Relaxed surfaces of Hf4ZrN4 (I4/m)

Miller indices refer to the conventional cell with roughly a = 7.2 Å, c = 4.5 Å. A slab's termination, or an adsorbate's site, needn't be the most stable one. Unless it was free, the lattice is the bulk crystal's, which may come from another functional.

A (001) slab (16 Hf, 16 N and 4 Zr atoms), relaxed in RPBE:
36
Lattice="7.2685 0 0 0 7.2685 0 0 0 21.8381" pbc="T T F"
N 5.04 0.744 7.425
N 0.744 2.228 7.425
N 6.525 5.04 7.425
N 2.228 6.525 7.425
Zr 0 0 7.6
Hf 2.819 1.358 7.595
Hf 5.91 2.819 7.595
Hf 1.358 4.449 7.595
Hf 4.449 5.91 7.595
N 2.916 1.417 9.749
N 5.852 2.916 9.749
N 1.417 4.353 9.749
N 4.353 5.852 9.749
Hf 5.057 0.758 9.81
Hf 0.758 2.211 9.81
Zr 3.634 3.634 9.787
Hf 6.511 5.057 9.81
Hf 2.211 6.511 9.81
Hf 2.877 1.423 12.029
Hf 5.846 2.877 12.029
Hf 1.423 4.392 12.029
Hf 4.392 5.846 12.029
Zr 0 0 12.052
N 5.051 0.718 12.089
N 0.718 2.217 12.089
N 6.55 5.051 12.089
N 2.217 6.55 12.089
Hf 4.992 0.815 14.243
Hf 0.815 2.276 14.243
Zr 3.634 3.634 14.238
Hf 6.453 4.992 14.243
Hf 2.276 6.453 14.243
N 2.89 1.406 14.413
N 5.863 2.89 14.413
N 1.406 4.378 14.413
N 4.378 5.863 14.413

A (001) slab with H added as an adsorbate (1 H, 16 Hf, 16 N and 4 Zr atoms), relaxed in RPBE with the first 18 atoms held:
37
Lattice="7.2685 0 0 0 7.2685 0 0 0 21.8381" pbc="T T F"
N 5.04 0.744 6.175
N 0.744 2.228 6.175
N 6.525 5.04 6.175
N 2.228 6.525 6.175
Hf 2.819 1.358 6.345
Hf 5.91 2.819 6.345
Hf 1.358 4.449 6.345
Hf 4.449 5.91 6.345
Zr 0 0 6.35
N 2.916 1.417 8.499
N 5.852 2.916 8.499
Zr 3.634 3.634 8.537
N 1.417 4.353 8.499
N 4.353 5.852 8.499
Hf 5.057 0.758 8.56
Hf 0.758 2.211 8.56
Hf 6.511 5.057 8.56
Hf 2.211 6.511 8.56
N 5.054 0.717 10.837
Hf 2.878 1.402 10.77
N 0.725 2.224 10.832
Hf 5.849 2.889 10.789
Hf 1.421 4.402 10.763
Hf 4.402 5.839 10.795
Zr 0.006 7.264 10.811
N 6.554 5.058 10.86
N 2.224 6.542 10.858
Hf 4.972 0.817 12.975
Hf 0.822 2.265 12.958
Zr 3.677 3.644 12.964
N 1.467 4.295 13.059
Hf 6.549 5.044 13.061
Hf 2.213 6.436 13.051
N 2.882 1.408 13.156
N 5.891 2.899 13.184
N 4.384 5.879 13.186
H 0.489 6.274 14.334

A (001) slab with H added as an adsorbate (1 H, 16 Hf, 16 N and 4 Zr atoms), relaxed in RPBE with the first 18 atoms held:
37
Lattice="7.2685 0 0 0 7.2685 0 0 0 21.8381" pbc="T T F"
N 5.04 0.744 6.175
N 0.744 2.228 6.175
N 6.525 5.04 6.175
N 2.228 6.525 6.175
Hf 2.819 1.358 6.345
Hf 5.91 2.819 6.345
Hf 1.358 4.449 6.345
Hf 4.449 5.91 6.345
Zr 0 0 6.35
N 2.916 1.417 8.499
N 5.852 2.916 8.499
Zr 3.634 3.634 8.537
N 1.417 4.353 8.499
N 4.353 5.852 8.499
Hf 5.057 0.758 8.56
Hf 0.758 2.211 8.56
Hf 6.511 5.057 8.56
Hf 2.211 6.511 8.56
Zr 0 0 10.768
N 5.051 0.722 10.844
Hf 2.881 1.424 10.778
N 0.722 2.218 10.844
Hf 5.844 2.881 10.778
Hf 1.424 4.388 10.778
N 6.547 5.051 10.844
Hf 4.388 5.844 10.778
N 2.218 6.547 10.844
H 0 0 12.888
Hf 4.986 0.811 12.998
Hf 0.811 2.282 12.998
Zr 3.634 3.634 13.01
Hf 6.458 4.986 12.998
Hf 2.282 6.458 12.998
N 2.895 1.405 13.17
N 5.863 2.895 13.17
N 1.405 4.373 13.17
N 4.373 5.863 13.17

A (001) slab with H added as an adsorbate (1 H, 16 Hf, 16 N and 4 Zr atoms), relaxed in RPBE with the first 18 atoms held:
37
Lattice="7.2685 0 0 0 7.2685 0 0 0 21.8381" pbc="T T F"
N 5.04 0.744 6.175
N 0.744 2.228 6.175
N 6.525 5.04 6.175
N 2.228 6.525 6.175
Hf 2.819 1.358 6.345
Hf 5.91 2.819 6.345
Hf 1.358 4.449 6.345
Hf 4.449 5.91 6.345
Zr 0 0 6.35
N 2.916 1.417 8.499
N 5.852 2.916 8.499
Zr 3.634 3.634 8.537
N 1.417 4.353 8.499
N 4.353 5.852 8.499
Hf 5.057 0.758 8.56
Hf 0.758 2.211 8.56
Hf 6.511 5.057 8.56
Hf 2.211 6.511 8.56
Zr 0 0 10.802
N 5.044 0.724 10.844
Hf 2.866 1.414 10.779
N 0.724 2.224 10.844
Hf 5.855 2.865 10.779
Hf 1.413 4.403 10.779
N 6.544 5.044 10.844
Hf 4.403 5.855 10.779
N 2.225 6.544 10.844
Hf 4.984 0.824 13
Hf 0.823 2.285 13
Hf 6.444 4.983 13
Hf 2.285 6.445 13
N 2.883 1.386 13.143
N 5.881 2.883 13.142
N 1.386 4.385 13.143
N 4.385 5.882 13.143
Zr 3.634 3.635 13.187
H 3.636 3.63 15.114

A (001) slab with OH added as an adsorbate (1 H, 16 Hf, 16 N, 1 O and 4 Zr atoms), relaxed in RPBE with the first 18 atoms held:
38
Lattice="7.2685 0 0 0 7.2685 0 0 0 21.8381" pbc="T T F"
N 5.04 0.744 6.175
N 0.744 2.228 6.175
N 6.525 5.04 6.175
N 2.228 6.525 6.175
Hf 2.819 1.358 6.345
Hf 5.91 2.819 6.345
Hf 1.358 4.449 6.345
Hf 4.449 5.91 6.345
Zr 0 0 6.35
N 2.916 1.417 8.499
N 5.852 2.916 8.499
Zr 3.634 3.634 8.537
N 1.417 4.353 8.499
N 4.353 5.852 8.499
Hf 5.057 0.758 8.56
Hf 0.758 2.211 8.56
Hf 6.511 5.057 8.56
Hf 2.211 6.511 8.56
N 5.06 0.715 10.832
Hf 2.879 1.399 10.771
N 0.723 2.224 10.83
Hf 5.852 2.891 10.788
Hf 1.416 4.408 10.758
Hf 4.403 5.847 10.795
Zr 0.011 7.258 10.824
N 6.552 5.057 10.86
N 2.228 6.539 10.859
Zr 3.671 3.636 12.945
Hf 4.968 0.837 12.978
Hf 0.816 2.268 12.957
N 1.472 4.287 13.018
Hf 6.54 5.054 13.084
Hf 2.217 6.433 13.079
N 2.87 1.409 13.164
N 5.878 2.923 13.161
N 4.383 5.881 13.173
O 0.566 6.125 14.624
H 0.169 6.97 14.908

A (001) slab with OH added as an adsorbate (1 H, 16 Hf, 16 N, 1 O and 4 Zr atoms), relaxed in RPBE with the first 18 atoms held:
38
Lattice="7.2685 0 0 0 7.2685 0 0 0 21.8381" pbc="T T F"
N 5.04 0.744 6.175
N 0.744 2.228 6.175
N 6.525 5.04 6.175
N 2.228 6.525 6.175
Hf 2.819 1.358 6.345
Hf 5.91 2.819 6.345
Hf 1.358 4.449 6.345
Hf 4.449 5.91 6.345
Zr 0 0 6.35
N 2.916 1.417 8.499
N 5.852 2.916 8.499
Zr 3.634 3.634 8.537
N 1.417 4.353 8.499
N 4.353 5.852 8.499
Hf 5.057 0.758 8.56
Hf 0.758 2.211 8.56
Hf 6.511 5.057 8.56
Hf 2.211 6.511 8.56
N 5.057 0.714 10.829
Hf 2.872 1.393 10.774
N 0.726 2.227 10.838
Hf 5.851 2.876 10.771
Hf 1.437 4.418 10.776
N 6.554 5.056 10.837
Hf 4.375 5.853 10.788
Zr 0.029 7.258 10.839
N 2.217 6.545 10.863
Zr 3.643 3.635 12.946
Hf 4.995 0.83 12.965
Hf 0.822 2.288 12.967
Hf 6.44 4.981 12.976
N 2.898 1.43 13.129
N 1.402 4.351 13.106
N 5.871 2.885 13.155
N 4.401 5.873 13.156
Hf 2.279 6.461 13.246
O 1.831 6.499 15.211
H 1.936 7.195 15.872
